Relaxed structures from a DFT study of the reaction (O)2GaEt* + H2O → (O)2Ga(OH)* + C2H6 (co-reactant's ligand exchange; following O-H* + GaEt3 → O-GaEt2* + C2H6 and then O-H* + O-GaEt2* → (O)2GaEt* + C2H6; the grafted Ga is bonded to two O and two OH of the surface) on hydroxylated β-Ga2O3(010), with 5.8 terminal OH and 5.8 bridging OH per nm²

They can include metastable forms and reference structures, such as a clean host or a free molecule. Learned potentials proposed many of the starting structures, and made any amorphous part.

A slab (C2Ga49H37O89), relaxed in r2SCAN+rVV10 with the first 64 atoms held:
177
Lattice="11.595 0 0 -2.9132 11.8541 0 0 0 27.5" pbc="T T F"
H 0.086 2.013 6
H 5.876 2.017 6.003
H 3.481 5.823 6.08
H 9.279 5.826 6.08
H 0.776 6.104 6.14
H 6.575 6.106 6.142
H 3.143 9.469 6.338
H 8.938 9.467 6.337
O 2.661 6.245 6.366
O 8.458 6.245 6.366
O -0.102 5.953 6.536
O 5.697 5.956 6.538
O 2.764 10.25 6.752
O 8.56 10.249 6.75
O -0.211 1.915 6.909
O 5.583 1.913 6.912
H -0.789 7.461 7.334
H 5.008 7.463 7.335
H 4.661 0.448 7.402
H 10.461 0.448 7.402
H -1.98 11.414 7.382
H 3.818 11.414 7.382
H 4.384 3.201 7.571
H 10.173 3.206 7.567
Ga 0.117 4.928 8.009
Ga 5.914 4.929 8.009
Ga 2.827 6.977 7.999
Ga 8.624 6.977 8
O 1.466 0.061 8.066
O 7.262 0.062 8.067
O -1.32 7.886 8.054
O 4.476 7.888 8.054
O 1.3 11.826 8.138
O 7.098 11.827 8.137
O 1.547 3.789 8.156
O 7.344 3.789 8.156
O 4.306 3.982 8.152
O 10.102 3.982 8.155
O 1.374 8.075 8.206
O 7.172 8.075 8.206
Ga 1.709 9.922 8.244
Ga 7.506 9.922 8.244
Ga 1.116 1.959 8.26
Ga 6.912 1.959 8.261
Ga 2.921 4.041 9.534
Ga 8.717 4.042 9.535
Ga 4.236 1.048 9.644
Ga 10.034 1.049 9.644
O 2.686 2.036 9.598
O 8.483 2.036 9.598
O 0.06 5.902 9.586
O 5.857 5.903 9.587
O 2.857 5.961 9.554
O 8.654 5.961 9.554
Ga -0.03 7.827 9.558
Ga 5.768 7.827 9.558
O 0.17 9.834 9.603
O 5.967 9.835 9.604
Ga -1.381 10.825 9.586
Ga 4.416 10.825 9.586
O 2.834 9.941 9.747
O 8.632 9.941 9.747
O 0.026 1.931 9.768
O 5.823 1.93 9.769
O 9.955 3.994 11.05
O -1.301 7.868 11.036
O 4.514 7.884 11.042
O 1.536 3.865 11.138
O 7.343 3.852 11.126
O 4.136 3.986 11.069
Ga 5.755 4.832 11.07
Ga -0.031 4.867 11.108
Ga 2.903 7.014 11.061
Ga 8.694 6.976 11.099
O 1.324 8.008 11.128
O 7.134 8 11.144
O -1.402 11.827 11.144
O 4.271 0.049 11.185
O 10.073 0.041 11.183
Ga 1.321 1.888 11.215
Ga 7.131 1.872 11.212
Ga 1.544 9.99 11.199
Ga 7.354 9.984 11.209
O 4.4 11.813 11.154
Ga -0.134 7.816 12.548
O 2.758 2.083 12.648
O 8.572 2.056 12.644
Ga 8.793 4.038 12.555
Ga 2.954 4.077 12.599
O 0.027 5.906 12.639
O 5.84 5.885 12.581
O 8.617 5.948 12.633
O 2.812 5.992 12.586
Ga 5.696 7.8 12.562
O 0.099 9.797 12.626
O 5.913 9.787 12.646
Ga 4.336 1.093 12.708
Ga 10.145 1.053 12.725
O 0.156 1.929 12.741
O 5.957 1.938 12.723
O 2.726 9.915 12.714
O 8.518 9.937 12.736
Ga -1.467 10.81 12.682
Ga 4.337 10.787 12.69
O 10.079 3.983 14.034
O -1.416 7.862 14.016
O 4.43 7.868 14.02
O 4.193 4.047 14.077
Ga 5.808 4.867 14.102
Ga 2.839 6.992 14.122
O 1.27 7.97 14.14
O 4.305 0.046 14.214
O 10.093 0.022 14.249
Ga 1.415 1.924 14.216
Ga 7.182 1.858 14.231
O 7.375 3.874 14.151
O 1.569 3.955 14.185
Ga 0.017 4.97 14.237
Ga 8.633 6.89 14.232
O 7.097 7.93 14.196
Ga 7.266 9.943 14.219
Ga 1.485 9.993 14.193
O -1.412 11.835 14.213
O 4.363 11.801 14.237
Ga -0.213 7.913 15.447
Ga 8.866 3.945 15.451
Ga 5.556 7.841 15.53
O 0.096 9.766 15.546
O 2.793 2.129 15.569
O 8.577 2.092 15.575
O 5.928 5.937 15.611
O 5.884 9.7 15.58
O 5.836 1.967 15.65
Ga 3.063 4.023 15.651
O 2.864 6.003 15.683
O 2.77 9.886 15.711
Ga 4.227 1.036 15.78
Ga 10.057 1.046 15.8
O 0.143 1.91 15.771
O 8.73 5.83 15.76
O -0.044 6.015 15.819
O 8.571 9.904 15.777
Ga -1.369 10.83 15.755
Ga 4.425 10.787 15.788
H 5.703 2.787 16.172
H 5.449 5.453 16.329
H 0.695 1.393 16.415
H 3.406 6.503 16.358
H 2.233 10.287 16.434
H 8.015 10.38 16.448
H 9.405 8.467 16.706
O 4.55 4.039 16.844
H 1.062 4.978 16.766
H 0.892 3.44 16.872
O -1.397 7.954 16.938
O 9.994 3.944 16.991
O 1.535 4.155 17.043
O 4.535 7.554 17.05
O 1.506 0.026 17.247
Ga 10.06 5.978 17.152
O 7.313 11.846 17.272
O 1.515 11.852 17.251
O 4.576 11.502 17.433
H 4.21 8.35 17.481
H 6.421 11.676 17.629
H 6.683 0.106 17.7
H 0.658 11.732 17.683
H 9.677 3.483 17.773
H 4.302 4.028 17.773
H -2.202 11.691 17.766
C -1.32 6.032 19.105
H 0.867 5.983 19.136
H 0.182 7.609 19.073
H 10.145 5.038 19.54
C 0.046 6.61 19.492
H 9.478 6.665 19.505
H 0.153 6.694 20.577

A slab (C2Ga49H37O89), relaxed in r2SCAN+rVV10 with the first 64 atoms held:
177
Lattice="11.595 0 0 -2.9132 11.8541 0 0 0 27.5" pbc="T T F"
H 0.086 2.013 6
H 5.876 2.017 6.003
H 3.481 5.823 6.08
H 9.279 5.826 6.08
H 0.776 6.104 6.14
H 6.575 6.106 6.142
H 3.143 9.469 6.338
H 8.938 9.467 6.337
O 2.661 6.245 6.366
O 8.458 6.245 6.366
O -0.102 5.953 6.536
O 5.697 5.956 6.538
O 2.764 10.25 6.752
O 8.56 10.249 6.75
O -0.211 1.915 6.909
O 5.583 1.913 6.912
H -0.789 7.461 7.334
H 5.008 7.463 7.335
H 4.661 0.448 7.402
H 10.461 0.448 7.402
H -1.98 11.414 7.382
H 3.818 11.414 7.382
H 4.384 3.201 7.571
H 10.173 3.206 7.567
Ga 0.117 4.928 8.009
Ga 5.914 4.929 8.009
Ga 2.827 6.977 7.999
Ga 8.624 6.977 8
O 1.466 0.061 8.066
O 7.262 0.062 8.067
O -1.32 7.886 8.054
O 4.476 7.888 8.054
O 1.3 11.826 8.138
O 7.098 11.827 8.137
O 1.547 3.789 8.156
O 7.344 3.789 8.156
O 4.306 3.982 8.152
O 10.102 3.982 8.155
O 1.374 8.075 8.206
O 7.172 8.075 8.206
Ga 1.709 9.922 8.244
Ga 7.506 9.922 8.244
Ga 1.116 1.959 8.26
Ga 6.912 1.959 8.261
Ga 2.921 4.041 9.534
Ga 8.717 4.042 9.535
Ga 4.236 1.048 9.644
Ga 10.034 1.049 9.644
O 2.686 2.036 9.598
O 8.483 2.036 9.598
O 0.06 5.902 9.586
O 5.857 5.903 9.587
O 2.857 5.961 9.554
O 8.654 5.961 9.554
Ga -0.03 7.827 9.558
Ga 5.768 7.827 9.558
O 0.17 9.834 9.603
O 5.967 9.835 9.604
Ga -1.381 10.825 9.586
Ga 4.416 10.825 9.586
O 2.834 9.941 9.747
O 8.632 9.941 9.747
O 0.026 1.931 9.768
O 5.823 1.93 9.769
O 9.948 3.978 11.048
O -1.296 7.888 11.04
O 4.511 7.883 11.041
O 1.541 3.846 11.136
O 7.335 3.851 11.133
O 4.142 3.976 11.068
Ga -0.031 4.84 11.077
Ga 5.752 4.842 11.079
Ga 2.902 7.008 11.062
Ga 8.698 7.001 11.07
O 1.332 8.016 11.131
O 7.129 8.012 11.139
O 4.273 0.046 11.185
O 10.073 0.051 11.189
Ga 1.328 1.876 11.218
Ga 7.121 1.873 11.222
Ga 1.55 9.992 11.211
Ga 7.348 9.995 11.208
O -1.403 11.818 11.153
O 4.396 11.819 11.154
Ga 2.976 4.046 12.605
Ga 8.775 4.048 12.553
O 0.034 5.903 12.575
O 5.828 5.889 12.595
O 2.826 5.968 12.576
O 8.611 5.964 12.588
Ga -0.122 7.817 12.555
Ga 5.69 7.816 12.56
O 0.094 9.799 12.645
O 5.902 9.816 12.642
Ga 4.347 1.058 12.728
Ga 10.139 1.067 12.731
O 0.167 1.911 12.748
O 5.958 1.923 12.744
O 2.768 2.049 12.66
O 8.565 2.064 12.661
O 2.716 9.949 12.739
O 8.512 9.938 12.739
Ga -1.473 10.813 12.703
Ga 4.327 10.817 12.708
O 10.066 4.005 14.014
O 4.413 7.897 14.008
O 1.611 3.916 14.149
O 4.208 4.016 14.098
Ga 0.054 4.922 14.131
Ga 5.806 4.872 14.12
Ga 2.845 6.984 14.095
Ga 8.61 6.971 14.131
O -1.383 7.835 14.051
O 1.288 7.963 14.111
O 7.05 7.954 14.148
O 4.267 0.02 14.247
Ga 1.418 1.892 14.232
O 7.379 3.89 14.17
Ga 1.459 9.956 14.23
Ga 7.247 9.968 14.216
O 10.085 0.048 14.267
Ga 7.195 1.897 14.263
O -1.429 11.801 14.271
O 4.373 11.836 14.261
Ga 8.922 4.026 15.472
Ga -0.167 7.744 15.483
Ga 5.53 7.861 15.517
O 2.744 2.123 15.634
O 8.612 2.183 15.633
Ga 3.026 4.026 15.647
O 8.619 5.912 15.628
O 5.896 5.954 15.633
O 0.071 9.624 15.605
O 5.869 9.713 15.588
O 5.821 1.956 15.672
O 0.03 2.069 15.674
O 0.103 5.906 15.663
O 2.934 6.008 15.651
O 8.556 9.822 15.716
O 2.759 9.908 15.748
Ga 4.196 1.03 15.801
Ga 10.042 1.053 15.826
Ga -1.383 10.728 15.781
Ga 4.414 10.808 15.803
H 5.674 2.791 16.164
H 5.401 5.491 16.348
H 3.458 6.517 16.333
H 8.031 10.233 16.438
H 0.567 2.09 16.48
H 0.891 5.113 16.499
H 2.22 10.331 16.46
O 4.498 4.04 16.874
O 1.427 4.324 17.017
O 4.528 7.582 17.061
O -1.085 7.586 17.207
O 10.304 0.027 17.294
H -0.939 4.179 17.291
O 9.707 4.364 17.274
O 1.477 11.841 17.267
Ga 9.171 6.228 17.368
H 4.156 8.384 17.439
O -1.321 11.453 17.436
O 4.622 11.544 17.433
H -1.319 8.413 17.646
H 6.766 0.208 17.695
H -2.212 11.692 17.734
H 0.604 11.68 17.663
H 6.515 11.716 17.69
H 4.31 3.825 17.79
H 1.798 4.743 17.802
H 7.184 8.562 17.911
H 7.002 6.125 18.594
C 7.917 6.692 18.785
C 7.607 8.189 18.848
H 8.495 8.789 19.066
H 6.875 8.41 19.628
H 8.313 6.335 19.739

A slab (C2Ga49H37O89), relaxed in r2SCAN+rVV10 with the first 64 atoms held:
177
Lattice="11.595 0 0 -2.9132 11.8541 0 0 0 27.5" pbc="T T F"
H 0.086 2.013 6
H 5.876 2.017 6.003
H 3.481 5.823 6.08
H 9.279 5.826 6.08
H 0.776 6.104 6.14
H 6.575 6.106 6.142
H 3.143 9.469 6.338
H 8.938 9.467 6.337
O 2.661 6.245 6.366
O 8.458 6.245 6.366
O -0.102 5.953 6.536
O 5.697 5.956 6.538
O 2.764 10.25 6.752
O 8.56 10.249 6.75
O -0.211 1.915 6.909
O 5.583 1.913 6.912
H -0.789 7.461 7.334
H 5.008 7.463 7.335
H 4.661 0.448 7.402
H 10.461 0.448 7.402
H -1.98 11.414 7.382
H 3.818 11.414 7.382
H 4.384 3.201 7.571
H 10.173 3.206 7.567
Ga 0.117 4.928 8.009
Ga 5.914 4.929 8.009
Ga 2.827 6.977 7.999
Ga 8.624 6.977 8
O 1.466 0.061 8.066
O 7.262 0.062 8.067
O -1.32 7.886 8.054
O 4.476 7.888 8.054
O 1.3 11.826 8.138
O 7.098 11.827 8.137
O 1.547 3.789 8.156
O 7.344 3.789 8.156
O 4.306 3.982 8.152
O 10.102 3.982 8.155
O 1.374 8.075 8.206
O 7.172 8.075 8.206
Ga 1.709 9.922 8.244
Ga 7.506 9.922 8.244
Ga 1.116 1.959 8.26
Ga 6.912 1.959 8.261
Ga 2.921 4.041 9.534
Ga 8.717 4.042 9.535
Ga 4.236 1.048 9.644
Ga 10.034 1.049 9.644
O 2.686 2.036 9.598
O 8.483 2.036 9.598
O 0.06 5.902 9.586
O 5.857 5.903 9.587
O 2.857 5.961 9.554
O 8.654 5.961 9.554
Ga -0.03 7.827 9.558
Ga 5.768 7.827 9.558
O 0.17 9.834 9.603
O 5.967 9.835 9.604
Ga -1.381 10.825 9.586
Ga 4.416 10.825 9.586
O 2.834 9.941 9.747
O 8.632 9.941 9.747
O 0.026 1.931 9.768
O 5.823 1.93 9.769
O 4.143 3.978 11.05
O 9.96 3.993 11.045
O -1.296 7.865 11.038
O 7.348 3.849 11.123
O 1.533 3.864 11.137
Ga 5.762 4.827 11.059
Ga -0.034 4.875 11.112
Ga 2.907 7.012 11.068
Ga 8.693 6.981 11.098
O 4.518 7.88 11.056
O 1.329 8.01 11.132
O 7.132 7.999 11.145
O -1.405 11.825 11.148
O 10.073 0.036 11.181
O 4.27 0.053 11.188
Ga 1.315 1.881 11.217
Ga 7.134 1.869 11.208
Ga 1.545 9.993 11.204
Ga 7.353 9.976 11.212
O 4.401 11.811 11.154
O 8.576 2.053 12.639
Ga 8.805 4.037 12.553
Ga 2.953 4.071 12.553
O 0.048 5.911 12.64
O 5.847 5.877 12.565
O 8.627 5.947 12.631
O 2.823 5.984 12.596
Ga -0.126 7.82 12.55
Ga 5.692 7.792 12.596
O 0.098 9.804 12.629
O 5.909 9.777 12.649
Ga 10.14 1.04 12.727
Ga 4.333 1.103 12.709
O 0.142 1.936 12.739
O 5.96 1.94 12.718
O 2.746 2.086 12.651
O 2.722 9.929 12.725
O 8.515 9.936 12.74
Ga -1.473 10.813 12.693
Ga 4.341 10.784 12.692
O 4.237 3.989 13.998
O 10.09 4.011 14.02
O -1.414 7.869 14.012
O 7.404 3.875 14.145
Ga 5.839 4.851 14.067
Ga 2.849 6.986 14.141
O 4.457 7.822 14.078
O 1.289 7.984 14.149
O 1.483 0.001 14.22
O 10.083 0.008 14.248
O 4.287 0.073 14.227
Ga 1.372 1.932 14.226
Ga 7.193 1.856 14.218
O 1.57 3.947 14.207
Ga 8.648 6.885 14.23
O 7.095 7.899 14.193
Ga 7.256 9.921 14.226
Ga 1.479 10.008 14.202
O 4.352 11.803 14.232
Ga 0.032 4.994 14.253
Ga -0.214 7.932 15.447
Ga 8.901 3.94 15.456
Ga 3.131 4.012 15.504
O 0.078 9.788 15.532
O 5.814 1.975 15.625
O 8.572 2.09 15.563
O 2.74 2.163 15.609
O 5.841 5.841 15.617
Ga 5.616 7.819 15.635
O 5.855 9.701 15.561
O 2.803 5.907 15.671
O 2.745 9.914 15.743
Ga 10.008 0.99 15.816
Ga 4.192 1.062 15.791
O 0.062 1.95 15.771
O 8.697 5.841 15.81
O -0.041 6.051 15.783
O 8.575 9.887 15.75
Ga -1.393 10.841 15.763
Ga 4.414 10.79 15.787
H 5.803 2.727 16.237
H 5.333 5.343 16.306
H 3.363 6.417 16.344
H 2.207 10.351 16.446
H 0.638 1.525 16.45
H 8.011 10.298 16.451
H -0.753 3.395 16.744
H 7.601 6.795 16.791
O 4.422 4.021 16.891
H 9.457 8.418 16.876
O 10.06 3.933 16.952
O 4.348 7.52 17.007
O -1.311 7.925 16.99
O 7.143 7.614 17.117
Ga -1.411 5.929 17.156
H 3.823 8.296 17.226
O 1.495 0.024 17.261
O 4.398 0.03 17.261
O 7.316 11.806 17.285
O 4.579 11.538 17.416
H 6.689 0.14 17.693
H 6.434 11.658 17.674
H 0.625 11.754 17.688
H 4.087 4.051 17.791
H -2.235 11.714 17.756
H 6.6 7.359 17.875
C 10.011 5.83 19.111
H 9.146 5.181 19.292
H -0.724 5.248 19.459
H 9.025 7.724 19.54
H -0.833 7.778 19.726
C -1.707 7.143 19.873
H 9.774 6.974 20.948

A slab (C2Ga49H37O89), relaxed in r2SCAN+rVV10 with the first 64 atoms held:
177
Lattice="11.595 0 0 -2.9132 11.8541 0 0 0 27.5" pbc="T T F"
H 0.086 2.013 6
H 5.876 2.017 6.003
H 3.481 5.823 6.08
H 9.279 5.826 6.08
H 0.776 6.104 6.14
H 6.575 6.106 6.142
H 3.143 9.469 6.338
H 8.938 9.467 6.337
O 2.661 6.245 6.366
O 8.458 6.245 6.366
O -0.102 5.953 6.536
O 5.697 5.956 6.538
O 2.764 10.25 6.752
O 8.56 10.249 6.75
O -0.211 1.915 6.909
O 5.583 1.913 6.912
H -0.789 7.461 7.334
H 5.008 7.463 7.335
H 4.661 0.448 7.402
H 10.461 0.448 7.402
H -1.98 11.414 7.382
H 3.818 11.414 7.382
H 4.384 3.201 7.571
H 10.173 3.206 7.567
Ga 0.117 4.928 8.009
Ga 5.914 4.929 8.009
Ga 2.827 6.977 7.999
Ga 8.624 6.977 8
O 1.466 0.061 8.066
O 7.262 0.062 8.067
O -1.32 7.886 8.054
O 4.476 7.888 8.054
O 1.3 11.826 8.138
O 7.098 11.827 8.137
O 1.547 3.789 8.156
O 7.344 3.789 8.156
O 4.306 3.982 8.152
O 10.102 3.982 8.155
O 1.374 8.075 8.206
O 7.172 8.075 8.206
Ga 1.709 9.922 8.244
Ga 7.506 9.922 8.244
Ga 1.116 1.959 8.26
Ga 6.912 1.959 8.261
Ga 2.921 4.041 9.534
Ga 8.717 4.042 9.535
Ga 4.236 1.048 9.644
Ga 10.034 1.049 9.644
O 2.686 2.036 9.598
O 8.483 2.036 9.598
O 0.06 5.902 9.586
O 5.857 5.903 9.587
O 2.857 5.961 9.554
O 8.654 5.961 9.554
Ga -0.03 7.827 9.558
Ga 5.768 7.827 9.558
O 0.17 9.834 9.603
O 5.967 9.835 9.604
Ga -1.381 10.825 9.586
Ga 4.416 10.825 9.586
O 2.834 9.941 9.747
O 8.632 9.941 9.747
O 0.026 1.931 9.768
O 5.823 1.93 9.769
O 9.955 3.994 11.049
O -1.3 7.868 11.036
O 4.514 7.884 11.042
O 1.536 3.865 11.138
O 7.343 3.852 11.126
O 4.136 3.986 11.069
Ga 5.755 4.833 11.071
Ga -0.031 4.868 11.109
Ga 2.903 7.014 11.061
Ga 8.694 6.977 11.098
O 1.324 8.007 11.127
O 7.134 8.001 11.144
O -1.402 11.828 11.143
O 4.271 0.049 11.185
O 10.073 0.041 11.183
Ga 1.321 1.889 11.215
Ga 7.13 1.872 11.212
Ga 1.544 9.991 11.2
Ga 7.354 9.984 11.209
O 4.4 11.813 11.154
Ga -0.133 7.815 12.547
O 2.758 2.084 12.648
O 8.573 2.056 12.644
Ga 8.793 4.037 12.554
Ga 2.955 4.077 12.6
O 0.027 5.906 12.64
O 5.84 5.885 12.582
O 8.617 5.948 12.63
O 2.812 5.992 12.586
Ga 5.696 7.8 12.561
O 0.1 9.797 12.625
O 5.913 9.787 12.646
Ga 4.336 1.093 12.709
Ga 10.146 1.052 12.726
O 0.157 1.929 12.741
O 5.957 1.938 12.723
O 2.726 9.916 12.715
O 8.519 9.936 12.737
Ga -1.467 10.81 12.682
Ga 4.337 10.787 12.691
O 10.08 3.983 14.031
O -1.416 7.862 14.015
O 4.429 7.869 14.019
O 4.192 4.048 14.079
Ga 5.808 4.866 14.103
Ga 2.84 6.991 14.122
O 1.27 7.969 14.139
O 4.305 0.046 14.215
O 10.094 0.022 14.25
Ga 1.415 1.925 14.217
Ga 7.183 1.859 14.232
O 7.376 3.874 14.152
O 1.568 3.956 14.186
Ga 0.016 4.971 14.241
Ga 8.632 6.891 14.228
O 7.095 7.931 14.195
Ga 7.267 9.943 14.221
Ga 1.486 9.993 14.193
O -1.412 11.834 14.211
O 4.364 11.801 14.237
Ga -0.211 7.91 15.445
Ga 8.871 3.945 15.45
Ga 5.556 7.842 15.528
O 0.095 9.765 15.545
O 2.793 2.13 15.569
O 8.578 2.093 15.576
O 5.925 5.938 15.613
O 5.885 9.7 15.58
O 5.837 1.968 15.651
Ga 3.059 4.025 15.653
O 2.862 6.005 15.684
O 2.77 9.886 15.711
Ga 4.227 1.037 15.78
Ga 10.057 1.045 15.801
O 0.144 1.906 15.771
O 8.722 5.83 15.753
O -0.052 6.015 15.824
O 8.574 9.901 15.782
Ga -1.368 10.83 15.753
Ga 4.425 10.786 15.787
H 5.704 2.787 16.173
H 5.446 5.454 16.33
H 0.697 1.391 16.415
H 3.405 6.507 16.358
H 2.233 10.29 16.432
H 8.017 10.382 16.45
H 9.423 8.478 16.736
O 4.547 4.039 16.846
H 1.054 4.975 16.772
H 0.885 3.439 16.873
O -1.383 7.949 16.945
O 10.012 3.944 16.98
O 1.529 4.153 17.045
O 4.528 7.56 17.045
O 1.511 0.026 17.247
Ga 10.035 5.991 17.153
O 1.517 11.851 17.249
O 7.312 11.843 17.272
O 4.573 11.495 17.435
H 4.204 8.36 17.47
H 6.42 11.673 17.629
H 6.678 0.095 17.703
H 0.66 11.73 17.682
H 9.693 3.485 17.763
H 4.298 4.029 17.774
H -2.194 11.69 17.77
C 10.042 5.891 19.119
H -0.676 5.292 19.386
H 9.174 5.284 19.403
H -0.695 7.827 19.616
H 9.15 7.806 19.643
C -1.558 7.214 19.876
H -1.542 7.054 20.957

A slab (C2Ga49H35O88), relaxed in r2SCAN+rVV10 with the first 64 atoms held:
174
Lattice="11.595 0 0 -2.9132 11.8541 0 0 0 27.5" pbc="T T F"
H 0.086 2.013 6
H 5.876 2.017 6.003
H 3.481 5.823 6.08
H 9.279 5.826 6.08
H 0.776 6.104 6.14
H 6.575 6.106 6.142
H 3.143 9.469 6.338
H 8.938 9.467 6.337
O 2.661 6.245 6.366
O 8.458 6.245 6.366
O -0.102 5.953 6.536
O 5.697 5.956 6.538
O 2.764 10.25 6.752
O 8.56 10.249 6.75
O -0.211 1.915 6.909
O 5.583 1.913 6.912
H -0.789 7.461 7.334
H 5.008 7.463 7.335
H 4.661 0.448 7.402
H 10.461 0.448 7.402
H -1.98 11.414 7.382
H 3.818 11.414 7.382
H 4.384 3.201 7.571
H 10.173 3.206 7.567
Ga 0.117 4.928 8.009
Ga 5.914 4.929 8.009
Ga 2.827 6.977 7.999
Ga 8.624 6.977 8
O 1.466 0.061 8.066
O 7.262 0.062 8.067
O -1.32 7.886 8.054
O 4.476 7.888 8.054
O 1.3 11.826 8.138
O 7.098 11.827 8.137
O 1.547 3.789 8.156
O 7.344 3.789 8.156
O 4.306 3.982 8.152
O 10.102 3.982 8.155
O 1.374 8.075 8.206
O 7.172 8.075 8.206
Ga 1.709 9.922 8.244
Ga 7.506 9.922 8.244
Ga 1.116 1.959 8.26
Ga 6.912 1.959 8.261
Ga 2.921 4.041 9.534
Ga 8.717 4.042 9.535
Ga 4.236 1.048 9.644
Ga 10.034 1.049 9.644
O 2.686 2.036 9.598
O 8.483 2.036 9.598
O 0.06 5.902 9.586
O 5.857 5.903 9.587
O 2.857 5.961 9.554
O 8.654 5.961 9.554
Ga -0.03 7.827 9.558
Ga 5.768 7.827 9.558
O 0.17 9.834 9.603
O 5.967 9.835 9.604
Ga -1.381 10.825 9.586
Ga 4.416 10.825 9.586
O 2.834 9.941 9.747
O 8.632 9.941 9.747
O 0.026 1.931 9.768
O 5.823 1.93 9.769
O -1.292 7.869 11.043
O 4.509 7.895 11.04
O 1.529 3.865 11.136
O 7.35 3.85 11.118
O 4.141 3.981 11.054
O 9.953 3.997 11.073
Ga 5.766 4.822 11.059
Ga -0.038 4.878 11.115
Ga 2.903 7.02 11.056
Ga 8.698 6.98 11.094
O 1.325 8.013 11.135
O 7.135 7.998 11.136
O 4.41 11.809 11.149
O 10.086 0.035 11.182
O 4.261 0.055 11.189
Ga 1.31 1.884 11.221
Ga 7.14 1.873 11.204
Ga 1.541 9.999 11.205
Ga 7.36 9.979 11.212
O -1.413 11.826 11.15
O 8.586 2.042 12.625
Ga 8.807 4.037 12.6
Ga 2.943 4.075 12.555
O 5.831 5.891 12.559
O 2.801 5.988 12.576
O 8.629 5.961 12.628
Ga -0.126 7.824 12.559
Ga 5.697 7.798 12.555
O 0.104 9.819 12.638
O 5.922 9.769 12.646
Ga 10.15 1.035 12.733
Ga 4.333 1.095 12.717
O 5.968 1.909 12.713
O 2.749 2.087 12.653
O 0.016 5.899 12.654
O 2.717 9.947 12.724
O 8.529 9.911 12.737
Ga -1.472 10.814 12.696
Ga 4.349 10.771 12.676
O 0.144 1.953 12.753
O 7.352 3.872 14.046
O 4.209 4.026 14.011
O 4.42 7.85 14.015
O -1.404 7.907 14.037
Ga 5.81 4.864 14.068
Ga 2.817 6.996 14.106
O 1.283 8.013 14.129
Ga 7.224 1.812 14.191
Ga 1.406 1.933 14.234
O 1.565 3.957 14.206
O 9.979 4.038 14.18
Ga -0.024 4.931 14.247
Ga 8.662 6.909 14.212
O 7.093 7.904 14.2
Ga 7.29 9.912 14.237
Ga 1.491 10.048 14.215
O 4.403 11.767 14.224
O 7.228 11.836 14.242
O -1.415 11.851 14.224
O 4.311 0.109 14.266
Ga -0.169 7.94 15.443
O 8.664 2.068 15.473
Ga 3.108 4.046 15.526
Ga 8.544 3.967 15.547
Ga 5.542 7.817 15.525
O 5.916 2.021 15.625
O 2.786 2.182 15.605
O 5.878 5.891 15.611
O 5.895 9.669 15.59
O 0.098 9.783 15.571
O 0.105 2.004 15.748
O 2.785 5.973 15.656
O -0.012 6.051 15.735
O 2.772 9.926 15.732
Ga 10.093 1.02 15.786
Ga 4.286 1.149 15.828
O 8.75 5.892 15.767
O 8.615 9.861 15.797
Ga 4.451 10.784 15.793
Ga -1.364 10.863 15.781
H 6.283 2.597 16.344
H 5.331 5.415 16.295
H 3.338 6.452 16.337
H 2.247 10.359 16.447
H 0.674 1.669 16.472
H 8.051 10.335 16.462
O 4.326 4.152 16.935
Ga -1.425 5.976 16.996
O 4.487 7.523 17.024
H -2.028 8.394 17
O 7.494 3.771 17.057
O -1.224 7.862 17.11
O 1.553 0.011 17.293
O 4.466 0.065 17.265
H 7.094 4.615 17.287
O 7.371 11.826 17.258
H 4.157 8.321 17.448
O 4.642 11.507 17.427
H 6.48 11.68 17.631
H 6.783 0.155 17.711
H 0.692 11.801 17.694
H 3.965 4.368 17.798
H -2.205 11.757 17.756
H 10.149 3.78 18.221
C 10.297 4.815 18.545
H -0.262 4.89 18.892
H 8.283 5.045 19.326
C 9.313 5.175 19.658
H 9.438 6.208 19.987
H 9.455 4.532 20.529
